Relaxed surfaces of ZnSiAsP (Cc)

Miller indices refer to the conventional cell with roughly a = 7.8 Å, b = 7.8 Å, c = 6.6 Å, beta = 126.1°. A slab's termination, or an adsorbate's site, needn't be the most stable one. Unless it was free, the lattice is the bulk crystal's, which may come from another functional.

A (010) slab (6 As, 6 P, 6 Si and 6 Zn atoms), relaxed in r2SCAN:
24
Lattice="6.5767 0 0 -2.0379 6.3074 0 0 0 23.7909" pbc="T T F"
P 3.901 3.119 6.669
As 1.797 0.026 6.955
Si 2.094 2.301 7.465
Zn 4.128 5.286 7.485
Zn 4.803 2.354 8.767
As 0.539 3.208 8.921
Si 0.632 5.572 9
P 4.816 0.006 9.092
As 3.877 3.252 10.911
Si 3.918 5.614 10.928
P -0.494 6.288 10.852
Zn 1.594 2.336 11.004
Zn 0.575 5.49 12.787
As 4.896 0.098 12.88
Si 4.937 2.46 12.863
P 0.525 3.135 12.939
P 3.797 3.16 14.699
Si 1.651 2.419 14.791
As 1.558 0.054 14.87
Zn 3.784 5.508 15.024
Zn 5.147 2.132 16.306
Si 1.075 5.454 16.326
As 0.778 3.18 16.836
P 2.882 6.272 17.122

A (010) slab (6 As, 6 P, 6 Si and 6 Zn atoms), relaxed in r2SCAN:
24
Lattice="6.5767 0 0 -2.0379 6.3074 0 0 0 23.7837" pbc="T T F"
As 5.037 0.035 6.608
P 0.597 3.032 7.061
Zn 0.961 5.358 7.433
Si 5.194 2.09 7.515
Si 1.679 2.432 8.929
P 3.816 3.2 8.862
Zn 3.807 5.6 8.889
As 1.584 0.085 9.088
Zn 4.91 2.378 10.84
P 4.813 0.002 10.926
As 0.617 3.239 10.896
Si 0.625 5.601 11.024
Si 3.913 5.601 12.759
P 1.525 0.002 12.858
Zn 1.622 2.378 12.944
As 3.906 3.239 12.887
As 4.873 0.085 14.696
Si 4.967 2.432 14.855
P 0.527 3.2 14.922
Zn 0.519 5.6 14.895
Si 1.906 2.09 16.268
Zn 4.25 5.358 16.351
P 3.886 3.032 16.722
As 1.749 0.035 17.176

A (20-1) slab (6 As, 6 P, 6 Si and 6 Zn atoms), relaxed in r2SCAN with the first 8 atoms held:
24
Lattice="6.6012 0 0 -2.0332 6.2803 0 0 0 23.7722" pbc="T T F"
P 6.03 1.527 10.86
Zn 1.654 2.314 10.855
As 1.783 4.76 10.974
Si 4.002 5.543 10.962
Zn 5.022 2.433 12.798
P -1.516 4.793 12.802
As 2.734 1.558 12.917
Si 0.64 5.485 12.905
P 1.642 4.688 6.698
As 6.02 1.759 6.957
Zn 3.621 5.635 7.408
Si 1.495 2.717 7.52
Zn 0.764 5.467 8.812
P 2.828 1.575 8.884
Si 4.98 2.315 8.995
As 5.066 4.667 9.062
P 1.7 4.687 14.733
As 6.073 1.584 14.878
Si 1.674 2.426 14.864
Zn 3.974 5.375 14.854
Si 4.679 2.755 16.314
Zn 0.347 5.74 16.326
P 2.707 1.797 16.747
As 4.869 4.823 17.165

A (110) slab (12 As, 12 P, 12 Si and 12 Zn atoms), relaxed in r2SCAN with the first 20 atoms held:
48
Lattice="6.5767 0 0 -2.0379 10.0046 0 0 0 28.628" pbc="T T F"
As 4.965 0.815 11.866
As 0.658 5.818 11.866
Zn 1.665 3.666 12.474
Zn 3.934 8.668 12.474
As 3.946 4.242 13.146
As -0.361 9.245 13.146
Si 5.015 2.234 13.748
Si 0.708 7.236 13.748
P 0.589 2.656 14.316
P 2.858 7.658 14.316
Si 1.727 0.791 14.92
Si 3.996 5.794 14.92
P 3.877 1.26 15.449
P -0.43 6.263 15.449
Zn 0.646 4.253 16.06
Zn 2.915 9.255 16.06
As 2.927 4.792 16.762
As -1.38 9.794 16.762
Zn 3.934 2.64 17.37
Zn -0.373 7.642 17.37
As 4.097 6.561 7.081
Zn -0.645 5.131 7.908
As 6.063 0.355 8.102
As 2.057 5.242 8.134
Zn 3.612 0.494 8.275
Si 2.95 2.907 8.776
Si 4.744 8.189 8.812
P 0.447 8.596 9.238
P 5.025 3.617 9.473
Si 6.171 1.744 10.019
Si 1.728 6.808 10
P 1.698 2.301 10.596
P 3.822 7.288 10.635
Zn 2.668 0.199 11.128
Zn 4.949 5.267 11.179
As 1.898 8.198 17.879
As -0.289 3.28 18.029
Si 0.753 1.251 18.669
Si 2.807 6.229 18.657
P 4.952 6.605 19.202
P 2.957 1.536 19.355
Si 1.957 9.54 19.748
Si -0.482 4.771 19.912
P 6.067 0.363 20.386
Zn 4.931 2.706 20.549
P 1.568 5.749 20.557
Zn -1.118 8.429 20.6
As 1.142 7.984 21.436

A (22-3) slab (12 As, 12 P, 12 Si and 12 Zn atoms), relaxed in r2SCAN with the first 16 atoms held:
48
Lattice="5.493 0 0 0.0691 15.364 0 0 0 23.5981" pbc="T T F"
P 0.03 3.743 10.787
Zn 4.198 13.348 10.788
Zn 4.243 1.755 10.855
Si 4.166 5.556 10.895
As 5.478 7.514 10.859
Si 4.125 9.439 10.854
As 0.065 11.31 10.902
P 0.183 15.193 10.858
Zn 1.416 3.691 12.697
P 2.809 9.45 12.696
As 2.775 1.653 12.811
P 2.893 5.536 12.766
Zn 1.529 7.462 12.764
Si 1.452 11.263 12.803
As 2.765 13.221 12.768
Si 1.411 15.146 12.762
P 0.13 7.75 6.719
As 5.524 11.429 6.816
P 0.333 3.793 6.874
As 0.223 15.16 6.956
Zn 4.533 1.962 7.403
Zn 4.645 5.716 7.389
Si 4.58 9.421 7.523
Si 4.475 13.334 7.613
Zn 1.357 7.603 8.796
As 2.692 1.828 8.941
Si 1.281 3.742 8.855
Zn 1.504 11.366 8.899
P 2.735 13.367 8.923
As 2.766 5.6 8.964
P 2.878 9.459 8.966
Si 1.458 15.258 8.973
P 0.084 15.157 14.624
As 5.477 3.527 14.692
Si 4.13 5.427 14.673
As 5.464 7.386 14.68
Zn 4.17 9.45 14.653
P 0.169 11.275 14.662
Si 4.096 1.593 14.801
Zn 4.23 13.215 14.784
Si 1.786 7.353 16.034
Si 1.847 11.256 16.135
Zn 1.872 3.443 16.198
Zn 1.886 15.07 16.162
P 2.924 5.553 16.564
P 3.091 1.561 16.753
As 2.834 9.268 16.82
As 2.959 13.012 16.961

A (221) slab (12 As, 12 P, 12 Si and 12 Zn atoms), relaxed in r2SCAN with the first 16 atoms held:
48
Lattice="5.493 0 0 0.0555 15.2746 0 0 0 23.6525" pbc="T T F"
P 2.743 3.806 10.811
Zn 4.129 5.716 10.809
P 2.831 0.06 10.882
Si 4.059 1.965 10.875
As 2.696 7.698 10.88
Zn 4.239 9.604 10.877
As 2.772 11.562 10.923
Si 4.159 13.463 10.916
Zn 1.353 0.043 12.729
P 5.516 13.407 12.731
As 5.413 2.025 12.799
Zn 1.464 3.931 12.797
As 5.489 5.888 12.843
Si 1.383 7.79 12.836
P 0.111 9.661 12.802
Si 1.338 11.566 12.795
P 2.649 15.065 6.725
As 2.428 3.805 6.795
P 2.842 11.432 6.884
As 2.631 7.739 6.95
Zn 3.644 1.805 7.367
Zn 3.837 5.626 7.475
Si 3.714 13.393 7.493
Si 3.816 9.6 7.624
Zn 1.527 0.043 8.887
Si 1.449 3.863 8.893
Si 1.347 7.603 8.937
P 0.085 9.502 8.919
Zn 1.416 11.422 8.86
As 5.497 1.968 8.967
P 0.122 5.724 8.963
As 5.498 13.4 8.975
As 2.781 0.2 14.738
P 2.832 4.008 14.727
P 2.749 7.728 14.673
As 2.712 11.595 14.711
Zn 4.24 13.499 14.745
Si 4.101 2.163 14.763
Si 4.125 5.892 14.82
Zn 4.205 9.595 14.751
Si 0.946 0.166 16.082
Zn 1.007 4.054 16.182
Zn 0.974 7.863 16.237
Si 0.949 11.663 16.22
P 5.351 1.997 16.627
P 5.525 13.601 16.812
As 5.163 5.93 16.888
As 5.32 9.898 17.008
